Relaxed structures from a DFT study of interstitial La at the Frank partial of interstitial type in Si (Fd-3m)

They can include metastable forms and reference structures, such as a clean host or a free molecule. Learned potentials proposed many of the starting structures, and made any amorphous part.

The defect in the dipole's cell (LaSi624, charge +1), relaxed in r2SCAN:
625
Lattice="20.0514 -20.3168 -0.0005 20.2121 20.3168 -0.0013 0 0 15.3992" pbc="T T T"
Si 25.359 -12.4 0.019
Si 25.366 -10.059 0.05
Si 18.641 -9.763 0.026
Si 14.118 -9.163 0.02
Si 20.889 -9.019 0.039
Si 29.995 4.09 0.05
Si 30.028 6.53 0.021
Si 25.555 6.786 0.038
Si 18.793 9.023 0.03
Si 25.576 9.179 0.004
Si 21.042 9.771 0.014
Si 14.319 10.06 0.044
Si 14.331 12.404 0.003
Si 27.652 -9.534 0.087
Si 27.639 -7.157 0.091
Si 14.13 -6.77 0.051
Si 20.905 -6.668 0.071
Si 29.906 -6.578 0.086
Si 23.183 -5.99 0.081
Si 16.364 -5.898 0.068
Si 29.922 -4.185 0.103
Si 23.208 -3.613 0.114
Si 16.374 -3.518 0.112
Si 25.496 -2.939 0.127
Si 11.797 -2.81 0.122
Si 18.651 -2.739 0.114
Si 21.026 2.749 0.108
Si 27.845 2.844 0.113
Si 23.305 3.53 0.098
Si 16.448 3.607 0.127
Si 23.321 5.911 0.057
Si 16.491 5.983 0.087
Si 9.779 6.563 0.123
Si 18.769 6.672 0.068
Si 12.042 7.145 0.106
Si 12.036 9.526 0.083
Si 25.445 -0.515 0.198
Si 18.696 -0.367 0.169
Si 20.967 0.377 0.154
Si 14.163 2.897 0.157
Si 9.762 4.167 0.173
Si 27.677 0.278 0.254
Si 14.174 0.475 0.27
Si 11.915 -0.293 0.422
La 30.648 1.02 0.424
Si 8.308 -1.342 1.48
Si 6.02 -1.138 1.607
Si 35.769 -1.918 1.727
Si 33.623 -1.092 1.681
Si 5.966 1.123 1.667
Si 3.858 1.955 1.75
Si 37.836 1.986 1.733
Si 22.095 18.347 1.742
Si 19.768 -19.146 1.751
Si 6.386 -4.77 1.848
Si 8.504 -3.637 1.848
Si 33.701 1.165 1.819
Si 22.13 16.006 1.839
Si 19.95 19.159 1.761
Si 24.124 -16.062 1.879
Si 17.57 -15.993 1.865
Si 19.764 -15.203 1.871
Si 26.444 -13.254 1.943
Si 13.099 -13.158 1.926
Si 19.757 -12.873 1.91
Si 15.284 -12.209 1.921
Si 21.99 -12.149 1.925
Si 15.277 -9.857 1.946
Si 10.809 -9.569 1.911
Si 10.854 -7.19 1.899
Si 33.332 -4.743 1.894
Si 35.617 -4.228 1.863
Si 6.367 4.738 1.902
Si 33.342 4.845 1.907
Si 28.832 7.217 1.919
Si 22.191 9.031 1.942
Si 28.887 9.599 1.898
Si 24.419 9.887 1.926
Si 17.701 12.159 1.911
Si 24.429 12.245 1.889
Si 19.937 12.884 1.894
Si 26.611 13.222 1.873
Si 13.246 13.25 1.932
Si 19.935 15.215 1.851
Si 28.738 -10.444 2.017
Si 22.003 -9.816 1.96
Si 24.277 -9.196 1.977
Si 17.505 -9.01 1.957
Si 30.993 -7.495 2.007
Si 24.288 -6.837 2.003
Si 17.514 -6.651 1.99
Si 26.566 -6.234 2.019
Si 12.975 -6.027 1.978
Si 19.774 -5.881 2.001
Si 26.586 -3.837 2.048
Si 12.963 -3.591 2.037
Si 19.8 -3.519 2.036
Si 22.084 -2.791 2.044
Si 15.223 -2.734 2.045
Si 24.452 2.742 2.027
Si 19.879 3.531 2.033
Si 26.706 3.623 2.044
Si 19.911 5.894 1.995
Si 26.707 6.056 1.97
Si 13.107 6.21 2.035
Si 22.173 6.669 1.979
Si 15.386 6.831 2.009
Si 8.696 7.495 2.034
Si 15.406 9.194 1.973
Si 17.681 9.823 1.952
Si 10.952 10.443 2.01
Si 28.861 -3.228 2.051
Si 22.103 -0.414 2.079
Si 24.367 0.344 2.116
Si 17.567 0.424 2.107
Si 17.591 2.8 2.054
Si 10.793 3.158 2.132
Si 13.07 3.803 2.073
Si 31.205 3.79 2.097
Si 28.738 -0.796 2.208
Si 15.301 -0.339 2.168
Si 10.877 0.721 2.421
Si 31.765 1.714 3.006
Si 8.833 -0.071 3.342
Si 30.604 -0.221 3.496
Si 5.046 -1.93 3.554
Si 32.51 -1.603 3.62
Si 7.162 1.593 3.588
Si 20.773 -18.341 3.69
Si 2.892 -1.16 3.654
Si 36.828 -1.144 3.652
Si 2.857 1.153 3.671
Si 36.96 1.165 3.694
Si 34.849 1.966 3.663
Si 18.919 18.347 3.675
Si 20.842 -15.999 3.791
Si 23.057 -15.262 3.807
Si 16.496 -15.21 3.802
Si 16.452 -12.889 3.838
Si 23.083 -12.949 3.847
Si 18.661 -12.089 3.843
Si 11.952 -10.205 3.847
Si 9.704 -6.539 3.814
Si 5.184 -4.22 3.764
Si 9.726 -4.15 3.796
Si 32.254 -3.893 3.818
Si 7.449 3.88 3.824
Si 34.546 4.25 3.804
Si 32.121 7.756 3.847
Si 27.737 10.251 3.83
Si 21.049 12.111 3.823
Si 27.782 12.615 3.802
Si 23.263 12.917 3.811
Si 16.61 12.967 3.83
Si 23.228 15.239 3.769
Si 16.643 15.284 3.79
Si 18.864 16.007 3.775
Si 25.362 -12.394 3.869
Si 25.372 -10.051 3.9
Si 18.654 -9.749 3.877
Si 27.656 -9.523 3.938
Si 14.118 -9.149 3.873
Si 20.901 -9.006 3.889
Si 27.648 -7.142 3.944
Si 14.13 -6.76 3.903
Si 20.919 -6.655 3.921
Si 29.912 -6.556 3.942
Si 23.197 -5.97 3.932
Si 16.365 -5.892 3.919
Si 29.883 4.314 3.941
Si 23.323 5.91 3.908
Si 16.492 5.983 3.938
Si 18.77 6.672 3.917
Si 29.946 6.667 3.881
Si 25.554 6.792 3.896
Si 18.795 9.023 3.88
Si 25.576 9.183 3.856
Si 12.036 9.527 3.934
Si 21.044 9.771 3.863
Si 14.32 10.058 3.897
Si 14.333 12.401 3.86
Si 29.931 -4.158 3.973
Si 23.237 -3.594 3.962
Si 16.375 -3.514 3.963
Si 25.522 -2.883 3.977
Si 11.796 -2.809 3.972
Si 18.652 -2.736 3.965
Si 25.507 -0.454 4.049
Si 18.707 -0.364 4.022
Si 20.984 0.378 4.011
Si 21.03 2.75 3.96
Si 27.884 2.848 3.963
Si 14.163 2.896 4.007
Si 23.308 3.529 3.953
Si 16.448 3.607 3.977
Si 9.76 4.165 4.023
Si 9.778 6.561 3.974
Si 12.041 7.145 3.956
Si 27.787 0.305 4.118
Si 14.171 0.475 4.12
Si 11.911 -0.293 4.272
Si 8.307 -1.341 5.332
Si 31.718 1.638 5.372
Si 6.019 -1.139 5.458
Si 33.747 -1.067 5.519
Si 5.96 1.122 5.517
Si 19.813 -19.149 5.634
Si 35.846 -1.936 5.591
Si 33.931 1.194 5.599
Si 3.852 1.955 5.601
Si 37.899 1.994 5.64
Si 22.094 18.345 5.583
Si 19.946 19.156 5.596
Si 24.124 -16.062 5.73
Si 17.588 -15.983 5.719
Si 19.778 -15.194 5.725
Si 6.388 -4.772 5.699
Si 33.334 -4.732 5.747
Si 35.628 -4.238 5.715
Si 8.504 -3.636 5.699
Si 33.354 4.854 5.733
Si 24.43 12.245 5.741
Si 19.939 12.882 5.744
Si 26.614 13.218 5.728
Si 19.941 15.212 5.705
Si 22.136 16.004 5.69
Si 26.445 -13.252 5.793
Si 13.115 -13.152 5.756
Si 19.769 -12.864 5.764
Si 15.292 -12.197 5.765
Si 22.001 -12.138 5.776
Si 15.284 -9.847 5.793
Si 22.015 -9.803 5.81
Si 10.804 -9.554 5.769
Si 24.29 -9.177 5.826
Si 17.51 -9.003 5.805
Si 10.851 -7.181 5.754
Si 17.519 -6.645 5.839
Si 12.973 -6.022 5.831
Si 19.78 -5.876 5.849
Si 31.213 3.84 5.796
Si 6.367 4.739 5.752
Si 19.912 5.895 5.845
Si 26.708 6.056 5.826
Si 22.174 6.669 5.83
Si 28.8 7.278 5.804
Si 22.192 9.031 5.792
Si 15.407 9.194 5.825
Si 28.87 9.64 5.778
Si 17.682 9.823 5.801
Si 24.42 9.889 5.779
Si 17.702 12.16 5.759
Si 13.249 13.26 5.785
Si 28.74 -10.44 5.866
Si 30.996 -7.488 5.857
Si 24.309 -6.813 5.852
Si 26.589 -6.191 5.868
Si 26.629 -3.78 5.892
Si 12.962 -3.588 5.888
Si 19.808 -3.514 5.883
Si 28.904 -3.117 5.912
Si 22.095 -2.787 5.89
Si 15.221 -2.732 5.895
Si 22.128 -0.411 5.939
Si 24.461 2.746 5.885
Si 17.591 2.8 5.903
Si 19.878 3.531 5.882
Si 26.716 3.612 5.884
Si 13.07 3.802 5.923
Si 13.107 6.209 5.885
Si 15.386 6.83 5.86
Si 8.697 7.497 5.883
Si 10.953 10.448 5.859
Si 15.299 -0.338 6.015
Si 24.398 0.349 5.971
Si 17.564 0.424 5.954
Si 10.792 3.157 5.982
Si 28.869 -0.652 6.071
Si 10.875 0.72 6.273
Si 30.906 0.178 6.994
Si 8.828 -0.07 7.195
Si 5.042 -1.933 7.404
Si 32.519 -1.538 7.411
Si 7.154 1.594 7.44
Si 2.886 -1.163 7.503
Si 36.877 -1.141 7.51
Si 2.878 1.151 7.537
Si 18.955 18.348 7.531
Si 20.801 -18.341 7.568
Si 20.846 -15.998 7.646
Si 16.493 -15.208 7.647
Si 5.187 -4.223 7.618
Si 9.724 -4.147 7.65
Si 32.241 -3.836 7.644
Si 36.934 1.169 7.564
Si 34.815 1.973 7.552
Si 34.541 4.255 7.646
Si 23.23 15.239 7.622
Si 16.646 15.277 7.643
Si 18.866 16.008 7.625
Si 23.059 -15.26 7.659
Si 16.45 -12.889 7.684
Si 23.087 -12.947 7.698
Si 25.364 -12.39 7.719
Si 18.66 -12.088 7.693
Si 11.954 -10.217 7.691
Si 25.375 -10.047 7.749
Si 18.654 -9.749 7.726
Si 14.116 -9.154 7.72
Si 20.902 -9.005 7.738
Si 9.702 -6.535 7.671
Si 7.448 3.88 7.673
Si 29.945 4.225 7.719
Si 29.973 6.601 7.694
Si 25.552 6.789 7.748
Si 32.124 7.739 7.678
Si 18.796 9.023 7.73
Si 25.574 9.183 7.711
Si 21.045 9.77 7.715
Si 14.319 10.062 7.747
Si 27.727 10.267 7.706
Si 21.05 12.11 7.674
Si 14.333 12.406 7.711
Si 27.777 12.626 7.67
Si 23.263 12.918 7.662
Si 16.613 12.963 7.681
Si 27.659 -9.517 7.785
Si 27.652 -7.134 7.788
Si 14.129 -6.764 7.752
Si 20.92 -6.655 7.769
Si 29.914 -6.545 7.789
Si 23.198 -5.969 7.78
Si 16.364 -5.895 7.768
Si 29.929 -4.143 7.809
Si 23.237 -3.594 7.809
Si 16.375 -3.515 7.812
Si 25.524 -2.888 7.823
Si 11.795 -2.809 7.824
Si 18.651 -2.737 7.812
Si 21.027 2.75 7.81
Si 27.902 2.825 7.805
Si 23.304 3.531 7.801
Si 16.449 3.606 7.827
Si 23.32 5.912 7.761
Si 16.493 5.982 7.788
Si 9.778 6.561 7.822
Si 18.771 6.672 7.768
Si 12.041 7.145 7.805
Si 12.036 9.527 7.782
Si 25.539 -0.468 7.911
Si 18.7 -0.365 7.868
Si 20.972 0.377 7.851
Si 14.163 2.896 7.857
Si 9.759 4.165 7.873
Si 27.815 0.291 7.991
Si 14.172 0.475 7.969
Si 11.913 -0.294 8.122
Si 31.44 1.425 9.007
Si 8.3 -1.34 9.183
Si 6.011 -1.138 9.31
Si 33.756 -1.128 9.334
Si 33.706 1.138 9.349
Si 35.869 -1.942 9.422
Si 5.963 1.124 9.378
Si 22.102 18.346 9.442
Si 19.803 -19.149 9.495
Si 3.855 1.954 9.469
Si 37.883 1.989 9.499
Si 22.135 16.005 9.541
Si 19.959 19.157 9.458
Si 24.124 -16.062 9.582
Si 17.576 -15.988 9.567
Si 19.768 -15.198 9.576
Si 26.445 -13.252 9.642
Si 13.091 -13.19 9.595
Si 19.763 -12.869 9.614
Si 15.273 -12.22 9.61
Si 21.995 -12.144 9.626
Si 15.274 -9.865 9.64
Si 10.806 -9.57 9.616
Si 10.853 -7.192 9.604
Si 6.385 -4.768 9.559
Si 33.319 -4.696 9.584
Si 35.624 -4.238 9.56
Si 8.502 -3.635 9.553
Si 31.218 3.67 9.571
Si 6.367 4.739 9.602
Si 33.323 4.807 9.57
Si 28.835 7.214 9.636
Si 22.191 9.031 9.646
Si 28.886 9.594 9.624
Si 24.418 9.889 9.633
Si 17.704 12.157 9.61
Si 24.428 12.246 9.595
Si 19.939 12.883 9.595
Si 26.61 13.224 9.591
Si 13.245 13.285 9.625
Si 19.94 15.214 9.555
Si 28.74 -10.44 9.712
Si 22.009 -9.81 9.66
Si 24.284 -9.186 9.675
Si 17.502 -9.014 9.654
Si 30.997 -7.488 9.701
Si 24.299 -6.825 9.701
Si 17.513 -6.654 9.688
Si 26.578 -6.211 9.716
Si 12.973 -6.028 9.681
Si 19.773 -5.883 9.697
Si 26.607 -3.807 9.737
Si 12.962 -3.592 9.738
Si 19.8 -3.52 9.731
Si 22.085 -2.793 9.734
Si 15.222 -2.734 9.744
Si 24.46 2.741 9.727
Si 19.878 3.531 9.733
Si 26.721 3.604 9.714
Si 19.911 5.895 9.697
Si 26.716 6.043 9.672
Si 13.107 6.209 9.733
Si 22.173 6.669 9.683
Si 15.386 6.829 9.708
Si 8.697 7.497 9.731
Si 15.408 9.192 9.672
Si 17.682 9.822 9.651
Si 10.954 10.449 9.706
Si 28.885 -3.167 9.769
Si 22.106 -0.416 9.775
Si 24.367 0.343 9.793
Si 17.564 0.423 9.804
Si 17.591 2.799 9.754
Si 10.793 3.157 9.831
Si 13.07 3.802 9.772
Si 15.299 -0.339 9.866
Si 28.813 -0.732 9.997
Si 10.88 0.719 10.121
Si 30.893 0.068 10.792
Si 8.837 -0.073 11.043
Si 5.037 -1.924 11.261
Si 32.537 -1.567 11.257
Si 7.172 1.595 11.29
Si 34.657 1.94 11.307
Si 20.772 -18.344 11.434
Si 2.882 -1.159 11.364
Si 36.857 -1.138 11.351
Si 2.857 1.153 11.398
Si 36.815 1.173 11.377
Si 18.94 18.355 11.382
Si 20.836 -16.002 11.497
Si 23.052 -15.265 11.509
Si 16.469 -15.227 11.497
Si 23.079 -12.953 11.548
Si 16.431 -12.906 11.53
Si 18.644 -12.101 11.541
Si 11.954 -10.234 11.539
Si 9.704 -6.543 11.519
Si 5.179 -4.213 11.47
Si 9.727 -4.152 11.499
Si 32.219 -3.851 11.509
Si 7.451 3.882 11.523
Si 29.972 4.112 11.531
Si 34.512 4.23 11.487
Si 30.004 6.522 11.538
Si 32.123 7.716 11.523
Si 21.046 12.113 11.526
Si 14.333 12.405 11.545
Si 27.786 12.605 11.519
Si 23.259 12.921 11.514
Si 16.612 12.962 11.53
Si 23.225 15.242 11.474
Si 16.643 15.276 11.486
Si 18.86 16.013 11.473
Si 25.358 -12.399 11.568
Si 25.367 -10.057 11.598
Si 18.643 -9.761 11.575
Si 27.652 -9.531 11.633
Si 14.114 -9.165 11.569
Si 20.891 -9.017 11.587
Si 27.643 -7.154 11.636
Si 14.129 -6.772 11.601
Si 20.907 -6.667 11.618
Si 29.907 -6.57 11.637
Si 23.184 -5.987 11.628
Si 16.362 -5.899 11.617
Si 27.884 2.792 11.639
Si 23.31 3.527 11.647
Si 23.326 5.909 11.611
Si 16.491 5.982 11.637
Si 18.769 6.673 11.618
Si 25.561 6.785 11.592
Si 18.793 9.024 11.581
Si 25.579 9.177 11.56
Si 12.037 9.527 11.629
Si 21.041 9.773 11.565
Si 14.319 10.061 11.59
Si 27.744 10.235 11.551
Si 29.905 -4.178 11.667
Si 23.216 -3.612 11.655
Si 16.374 -3.519 11.661
Si 25.499 -2.919 11.67
Si 11.796 -2.811 11.673
Si 18.65 -2.74 11.661
Si 25.459 -0.494 11.734
Si 18.7 -0.367 11.719
Si 20.975 0.375 11.701
Si 21.03 2.748 11.66
Si 14.162 2.896 11.707
Si 16.448 3.606 11.676
Si 9.762 4.167 11.722
Si 9.779 6.563 11.671
Si 12.042 7.146 11.654
Si 27.697 0.265 11.809
Si 14.172 0.475 11.819
Si 11.914 -0.294 11.972
Si 31.362 1.265 12.818
Si 8.309 -1.341 13.031
Si 6.022 -1.136 13.159
Si 33.774 -1.125 13.197
Si 5.978 1.125 13.221
Si 33.65 1.137 13.199
Si 19.72 -19.147 13.341
Si 35.884 -1.944 13.283
Si 3.872 1.956 13.307
Si 37.771 1.976 13.339
Si 22.082 18.351 13.296
Si 19.931 19.159 13.316
Si 24.125 -16.061 13.43
Si 17.554 -15.999 13.417
Si 19.752 -15.21 13.425
Si 13.074 -13.222 13.444
Si 6.385 -4.767 13.401
Si 33.327 -4.736 13.414
Si 35.622 -4.241 13.406
Si 8.504 -3.636 13.4
Si 31.19 3.557 13.449
Si 33.299 4.76 13.425
Si 24.427 12.246 13.441
Si 19.934 12.888 13.446
Si 26.609 13.225 13.428
Si 19.932 15.22 13.406
Si 22.127 16.009 13.391
Si 26.445 -13.254 13.492
Si 19.747 -12.881 13.462
Si 15.261 -12.24 13.459
Si 21.981 -12.158 13.475
Si 15.267 -9.879 13.49
Si 21.993 -9.826 13.509
Si 10.81 -9.58 13.463
Si 24.266 -9.211 13.525
Si 17.495 -9.023 13.503
Si 30.996 -7.499 13.549
Si 10.854 -7.198 13.452
Si 17.509 -6.66 13.538
Si 12.974 -6.032 13.529
Si 19.77 -5.888 13.547
Si 26.722 3.604 13.545
Si 6.368 4.739 13.452
Si 19.91 5.894 13.545
Si 26.719 6.04 13.522
Si 22.172 6.669 13.528
Si 28.863 7.161 13.481
Si 22.19 9.031 13.492
Si 15.406 9.196 13.52
Si 28.9 9.561 13.475
Si 17.68 9.825 13.502
Si 24.417 9.888 13.477
Si 17.699 12.161 13.462
Si 13.249 13.256 13.469
Si 28.739 -10.444 13.563
Si 24.271 -6.856 13.55
Si 26.545 -6.264 13.565
Si 26.543 -3.879 13.59
Si 12.963 -3.594 13.587
Si 19.796 -3.524 13.582
Si 28.8 -3.247 13.607
Si 22.082 -2.798 13.586
Si 15.222 -2.736 13.594
Si 30.874 -0.932 13.565
Si 22.1 -0.42 13.633
Si 24.363 0.34 13.648
Si 24.458 2.739 13.58
Si 17.589 2.799 13.603
Si 19.877 3.531 13.58
Si 13.07 3.803 13.622
Si 13.107 6.211 13.583
Si 15.385 6.832 13.558
Si 8.697 7.495 13.582
Si 10.953 10.441 13.557
Si 15.298 -0.34 13.715
Si 17.562 0.423 13.653
Si 10.793 3.159 13.681
Si 28.592 -0.815 13.76
Si 10.881 0.721 13.971
Si 8.839 -0.072 14.893
Si 5.041 -1.928 15.104
Si 32.511 -1.653 15.085
Si 7.172 1.595 15.141
Si 20.782 -18.344 15.24
Si 2.886 -1.16 15.206
Si 36.828 -1.136 15.23
Si 2.865 1.152 15.222
Si 36.721 1.174 15.248
Si 34.531 1.953 15.21
Si 20.838 -16.003 15.341
Si 5.181 -4.217 15.315
Si 9.727 -4.151 15.346
Si 32.252 -3.93 15.349
Si 23.225 15.242 15.32
Si 16.636 15.282 15.341
Si 18.852 16.018 15.326
Si 18.92 18.362 15.25
Si 23.053 -15.265 15.357
Si 16.464 -15.23 15.351
Si 23.079 -12.953 15.396
Si 16.424 -12.907 15.384
Si 18.64 -12.104 15.391
Si 11.957 -10.229 15.389
Si 9.704 -6.541 15.363
Si 7.451 3.882 15.373
Si 34.493 4.246 15.353
Si 32.148 7.719 15.385
Si 27.736 10.248 15.377
Si 21.047 12.112 15.373
Si 27.783 12.613 15.353
Si 23.259 12.92 15.36
Si 16.609 12.966 15.384
